Relaxed point defects in ThSc8Ge2S8 (C2)

Each is one defect in a periodic cell, named by the atoms that it adds and removes. Nearby atoms may have rearranged, and its site needn't be the most stable one. Unless it was free, the lattice is the bulk crystal's, which may come from another functional.

One interstitial He atom (Ge6HeS24Sc24Th3), relaxed in r2SCAN with the lattice free:
58
Lattice="-8.6875 0.0001 6.2428 -9.7661 9.4673 0.0105 -9.7661 -9.4672 0.0104" pbc="T T T"
S -11.988 -5.711 1.532
S -5.459 1.87 1.543
S -15.246 3.75 1.532
S -8.731 3.76 1.531
Ge -15.2 -3.854 1.592
Ge -8.685 -3.863 1.592
S -5.522 -1.902 1.641
S -18.479 1.867 1.56
S -11.953 1.887 1.574
Ge -11.943 5.605 1.592
S -11.982 -9.313 1.652
S -18.54 -1.901 1.66
S -12.009 -1.924 1.679
S -15.256 0.157 1.666
S -8.725 0.157 1.651
Sc -14.163 -5.765 3.097
Sc -10.896 -3.858 3.11
Sc -17.413 -3.85 3.109
Sc -20.67 -1.864 3.111
Sc -14.156 -1.865 3.107
Sc -7.647 -1.859 3.098
Sc -17.413 0.055 3.109
Sc -10.896 0.059 3.11
Sc -4.398 0.059 3.086
Sc -20.671 1.962 3.107
Sc -14.156 1.962 3.11
Sc -7.646 1.965 3.099
Sc -17.413 3.691 3.109
Sc -10.897 3.702 3.11
Sc -14.164 5.609 3.097
S -22.818 -1.925 4.538
S -6.569 0.157 4.545
Ge -19.626 -3.855 4.626
Ge -13.117 -3.862 4.615
S -16.286 -1.901 4.557
S -9.772 -1.902 4.556
S -19.571 0.157 4.553
S -13.077 0.155 4.555
S -22.873 1.887 4.643
Ge -16.375 5.604 4.615
S -16.328 -5.707 4.676
S -16.347 1.867 4.658
S -9.835 1.87 4.654
S -19.58 3.75 4.685
S -13.071 3.756 4.675
Sc -18.501 -5.729 6.228
Sc -21.757 -3.843 6.23
Sc -15.247 -3.838 6.221
Th -25.018 -1.804 6.228
Th -18.495 -1.804 6.232
Th -11.991 -1.805 6.22
He -21.763 -0.035 6.229
Sc -25.02 1.934 6.225
Sc -18.494 1.934 6.234
Sc -11.99 1.931 6.22
Sc -21.757 3.739 6.23
Sc -15.247 3.739 6.222
Sc -18.5 5.63 6.229
